Relaxed surfaces of BaB2S (P4/nmm)

Miller indices refer to the conventional cell with roughly a = 6.1 Å, c = 12.2 Å. A slab's termination, or an adsorbate's site, needn't be the most stable one. Unless it was free, the lattice is the bulk crystal's, which may come from another functional.

A (211) slab (48 B, 24 Ba and 24 S atoms), relaxed in r2SCAN+rVV10 with the first 36 atoms held:
96
Lattice="13.6736 0 0 -5.4695 12.5406 0 0 0 26.3321" pbc="T T F"
S -0.684 4.932 11.234
S 3.418 11.187 11.238
Ba -3.418 10.597 11.37
B 2.198 8.12 11.506
B 3.418 9.365 11.645
S 6.153 2.286 11.826
B -1.09 8.176 11.76
Ba -0.684 1.938 11.903
B 7.927 8.241 12.047
B 3.418 7.052 12.162
B 4.639 8.297 12.3
Ba 10.255 5.973 12.403
S 3.418 5.23 12.569
S 7.521 11.485 12.572
Ba 0.684 10.742 12.738
B 6.3 8.418 12.841
B 7.52 9.663 12.979
B 3.012 8.475 13.094
Ba 3.418 2.236 13.238
S 10.255 1.889 13.316
B -1.644 8.539 13.381
B 7.52 7.35 13.496
B 8.741 8.595 13.635
Ba 0.684 6.118 13.772
S 7.521 5.528 13.903
S -2.051 11.784 13.907
Ba 4.786 11.193 14.039
B -3.271 8.716 14.175
B -2.051 9.961 14.314
B 7.114 8.773 14.429
S 0.684 2.882 14.495
Ba 7.52 2.535 14.572
B 2.458 8.837 14.716
B -2.051 7.649 14.831
B -0.831 8.894 14.969
Ba 4.786 6.569 15.072
S 7.539 0.232 8.026
Ba 0.614 0.907 7.955
S 4.618 4.437 8.159
B 9.201 7.409 8.36
Ba -2.083 5.148 8.517
B 4.828 6.158 8.478
S 8.762 10.623 8.589
B 6.007 7.37 8.749
Ba 1.906 9.927 8.707
S 11.869 2.081 8.935
B 7.64 7.489 8.897
B 8.879 8.861 9.019
Ba 5.046 1.356 9.157
B 4.524 7.523 9.263
B -0.276 7.604 9.425
B 8.886 6.377 9.602
Ba 2.086 5.514 9.733
B 10.15 7.739 9.735
S -0.705 10.895 9.931
S 8.977 4.601 9.98
Ba 6.107 9.999 10.083
B -1.883 7.821 10.199
Ba 9.013 1.559 10.269
B -0.686 9.064 10.297
S 2.09 1.528 10.389
B 8.542 7.874 10.44
B 3.803 7.955 10.734
B -0.674 6.758 10.887
B 0.534 8.007 10.994
Ba 6.179 5.359 11.084
S 2.018 12.114 15.174
S -2.027 5.868 15.414
Ba -4.818 11.531 15.366
B 0.834 9.045 15.465
B 2.035 10.292 15.571
B -2.44 9.073 15.73
Ba 11.488 2.831 15.856
S 4.698 2.364 15.982
B 6.496 9.179 16.032
B 2.035 8.008 16.212
B 3.232 9.257 16.288
Ba 8.848 6.85 16.475
S 6.193 12.454 16.593
S 1.934 6.186 16.696
B 4.871 9.351 16.748
Ba -0.729 11.81 16.698
B 6.189 10.653 16.87
B 1.61 9.499 17.045
Ba 2.232 3.143 17.147
B -3.14 9.496 17.223
S 8.957 2.622 17.332
B 6.114 8.106 17.451
B 7.418 9.501 17.573
Ba -0.547 7.71 17.746
B 9.043 9.597 17.726
S 6.159 6.343 17.761
Ba 3.448 12.263 17.878
B -3.478 10.872 17.959
B 5.867 9.579 18.074
S 2.012 0.079 18.199

A (312) slab (72 B, 36 Ba and 36 S atoms), relaxed in r2SCAN+rVV10 with the first 52 atoms held:
144
Lattice="14.9858 0 0 5.0047 16.5624 0 0 0 26.6788" pbc="T T F"
Ba 3.127 7.529 11.356
Ba 12.994 15.733 11.403
Ba 1.248 3.01 11.588
Ba 11.243 11.291 11.588
Ba 9.364 6.772 11.819
Ba 19.487 15.13 11.772
B 7.773 2.426 11.945
B 17.768 10.708 11.945
B 9.483 2.114 12.136
B 4.492 10.395 12.136
B 6.245 7.607 12.335
B 16.241 15.889 12.335
S 10.286 14.101 12.402
S 6.248 1.507 12.507
S 13.728 1.5 12.512
S 8.738 9.781 12.512
S 16.243 9.789 12.507
S 14.695 5.469 12.617
B 8.741 3.681 12.685
B 3.75 11.962 12.685
B 10.494 0.894 12.883
B 5.503 9.175 12.883
B 12.203 0.581 13.075
B 7.213 8.862 13.075
Ba 5.494 4.44 13.247
Ba 15.617 12.798 13.2
Ba 13.738 8.279 13.432
Ba 8.748 16.56 13.432
Ba 11.987 3.837 13.616
Ba 6.868 12.041 13.663
B 5.278 7.696 13.789
B 15.273 15.977 13.789
B 6.988 7.383 13.98
B 16.983 15.664 13.98
S 2.786 2.808 14.246
B 8.741 4.596 14.178
B 18.736 12.877 14.178
S 3.753 6.777 14.351
S 11.233 6.77 14.356
S 6.243 15.051 14.356
S 13.748 15.058 14.351
B 11.236 0.67 14.529
B 6.245 8.951 14.529
S 12.2 10.738 14.461
B 7.998 6.163 14.727
B 17.993 14.445 14.727
B 9.708 5.85 14.918
B 4.718 14.132 14.918
Ba 8.117 1.505 15.044
Ba 2.999 9.709 15.091
Ba 16.233 5.267 15.275
Ba 11.243 13.549 15.275
Ba 0.913 0.941 7.906
Ba 10.922 9.21 7.922
Ba 8.899 4.298 8.198
Ba 3.919 12.589 8.199
S 11.331 15.979 8.32
S 16.342 7.67 8.402
B 7.847 0.246 8.549
B 2.893 8.507 8.54
B 6.244 5.281 8.742
S 8.801 7.348 8.742
B 16.245 13.558 8.747
S 18.781 15.645 8.721
B 4.585 8.204 8.827
S 14.418 3.108 8.884
S 9.44 11.39 8.892
B 14.562 16.465 8.874
B 8.878 1.295 9.181
B 5.528 6.857 9.175
B 3.907 9.593 9.17
B 15.509 15.124 9.194
B 7.224 6.553 9.393
B 17.217 14.84 9.39
Ba 5.514 2.308 9.549
Ba 15.521 10.569 9.52
Ba 8.98 14.26 9.72
Ba 13.916 5.954 9.768
Ba 11.899 1.472 9.96
Ba 6.923 9.745 9.953
B 5.249 5.434 10.137
S 2.64 0.462 10.247
S 12.742 8.811 10.199
B 15.264 13.697 10.156
B 6.965 5.122 10.385
B 16.982 13.412 10.384
B 8.75 2.354 10.521
S 11.166 4.541 10.498
B 3.766 10.647 10.513
S 6.209 12.814 10.533
S 3.708 4.541 10.689
S 13.754 12.775 10.742
B 6.273 6.671 10.877
B 16.275 14.956 10.88
B 7.976 3.905 11.076
B 17.987 12.194 11.075
B 9.709 3.611 11.23
B 4.728 11.894 11.239
Ba 14.446 0.838 15.462
Ba 9.545 9.177 15.451
B 7.773 4.671 15.632
B 17.757 12.952 15.626
B 9.511 4.383 15.788
B 4.503 12.657 15.791
B 11.223 1.619 15.968
B 6.212 9.891 15.971
S 13.789 3.716 16.109
S 8.739 12.035 16.071
S 14.612 7.78 16.239
S 6.322 3.742 16.336
B 8.72 5.933 16.326
S 16.281 12.032 16.302
B 18.71 14.207 16.331
S 9.509 16 16.263
B 10.533 3.175 16.461
B 5.51 11.441 16.466
B 12.257 2.847 16.669
B 7.237 11.134 16.665
Ba 5.245 6.671 17.086
Ba 15.235 14.965 17.08
Ba 3.701 2.281 17.167
Ba 13.611 10.534 17.216
Ba 12.254 6.051 17.273
Ba 7.213 14.319 17.311
B 10.232 1.715 17.443
B 5.224 9.98 17.445
B 11.953 1.413 17.628
B 6.954 9.693 17.619
B 8.546 6.954 17.699
B 18.533 15.23 17.704
S 2.965 5.007 17.796
S 12.966 13.293 17.779
B 12.774 0.02 17.899
B 7.793 8.308 17.88
S 8.657 0.944 18.023
S 3.659 9.201 18.047
B 11.265 2.95 18.061
B 6.253 11.222 18.062
B 9.667 7.885 18.28
B 19.647 16.188 18.265
S 0.994 0.654 18.483
S 11.014 8.887 18.56
Ba 8.523 3.881 18.657
Ba 18.487 12.136 18.653
